Relaxed surfaces of PtIr2Mg4 (I4/mmm)

Miller indices refer to the conventional cell with roughly a = 3.1 Å, c = 22.2 Å. A slab's termination, or an adsorbate's site, needn't be the most stable one. Unless it was free, the lattice is the bulk crystal's, which may come from another functional.

A (001) slab (2 Ir, 4 Mg and 1 Pt atoms), relaxed in RPBE:
7
Lattice="3.2086 0 0 0 3.2086 0 0 0 23.5229" pbc="T T F"
Mg 0 0 7.172
Ir 1.604 1.604 8.576
Mg 0 0 10.147
Pt 1.604 1.604 11.761
Mg 0 0 13.376
Ir 1.604 1.604 14.946
Mg 0 0 16.35

A (001) slab with H added as an adsorbate (1 H, 8 Ir, 16 Mg and 4 Pt atoms), relaxed in RPBE with the first 16 atoms held:
29
Lattice="6.4171 0 0 0 6.4171 0 0 0 23.5229" pbc="T T F"
Mg 0 0 5.922
Mg 3.209 0 5.922
Mg 0 3.209 5.922
Mg 3.209 3.209 5.922
Ir 1.604 1.604 7.326
Ir 4.813 1.604 7.326
Ir 1.604 4.813 7.326
Ir 4.813 4.813 7.326
Mg 0 0 8.897
Mg 3.209 0 8.897
Mg 0 3.209 8.897
Mg 3.209 3.209 8.897
Pt 1.604 1.604 10.511
Pt 4.813 1.604 10.511
Pt 1.604 4.813 10.511
Pt 4.813 4.813 10.511
Mg 0.004 0.004 12.089
Mg 3.205 0.004 12.089
Mg 0.004 3.205 12.089
Mg 3.205 3.205 12.089
Ir 4.813 4.813 13.626
Ir 1.604 1.604 13.723
Ir 4.813 1.604 13.662
Ir 1.604 4.813 13.662
Mg 3.25 3.25 15.053
Mg 6.376 3.25 15.053
Mg 3.25 6.376 15.053
Mg 6.376 6.376 15.053
H 1.604 1.604 15.388

A (001) slab with CO added as an adsorbate (1 C, 8 Ir, 16 Mg, 1 O and 4 Pt atoms), relaxed in RPBE with the first 16 atoms held:
30
Lattice="6.4171 0 0 0 6.4171 0 0 0 23.5229" pbc="T T F"
Mg 0 0 5.922
Mg 3.209 0 5.922
Mg 0 3.209 5.922
Mg 3.209 3.209 5.922
Ir 1.604 1.604 7.326
Ir 4.813 1.604 7.326
Ir 1.604 4.813 7.326
Ir 4.813 4.813 7.326
Mg 0 0 8.897
Mg 3.209 0 8.897
Mg 0 3.209 8.897
Mg 3.209 3.209 8.897
Pt 1.604 1.604 10.511
Pt 4.813 1.604 10.511
Pt 1.604 4.813 10.511
Pt 4.813 4.813 10.511
Mg 0.019 0.019 12.082
Mg 3.19 0.019 12.082
Mg 0.019 3.19 12.082
Mg 3.189 3.19 12.082
Ir 4.813 4.814 13.551
Ir 4.813 1.605 13.652
Ir 1.604 4.813 13.652
Ir 1.604 1.605 13.997
Mg 3.33 3.331 15.074
Mg 6.295 3.331 15.074
Mg 3.33 6.296 15.074
Mg 6.295 6.296 15.074
C 1.603 1.608 15.849
O 1.602 1.612 17.058

A (001) slab with CO added as an adsorbate (1 C, 8 Ir, 16 Mg, 1 O and 4 Pt atoms), relaxed in RPBE with the first 16 atoms held:
30
Lattice="6.4171 0 0 0 6.4171 0 0 0 23.5229" pbc="T T F"
Mg 0 0 5.922
Mg 3.209 0 5.922
Mg 0 3.209 5.922
Mg 3.209 3.209 5.922
Ir 1.604 1.604 7.326
Ir 4.813 1.604 7.326
Ir 1.604 4.813 7.326
Ir 4.813 4.813 7.326
Mg 0 0 8.897
Mg 3.209 0 8.897
Mg 0 3.209 8.897
Mg 3.209 3.209 8.897
Pt 1.604 1.604 10.511
Pt 4.813 1.604 10.511
Pt 1.604 4.813 10.511
Pt 4.813 4.813 10.511
Mg 3.218 3.212 12.113
Mg 6.408 3.212 12.113
Mg 3.225 6.415 12.112
Mg 6.4 6.414 12.11
Ir 1.604 4.807 13.642
Ir 4.815 1.626 13.698
Ir 4.813 4.807 13.685
Ir 1.602 1.63 13.771
Mg 6.376 6.35 15.12
Mg 3.248 6.351 15.123
Mg 3.246 3.305 15.166
Mg 6.383 3.304 15.171
C 1.611 1.563 15.703
O 1.592 2.481 16.599
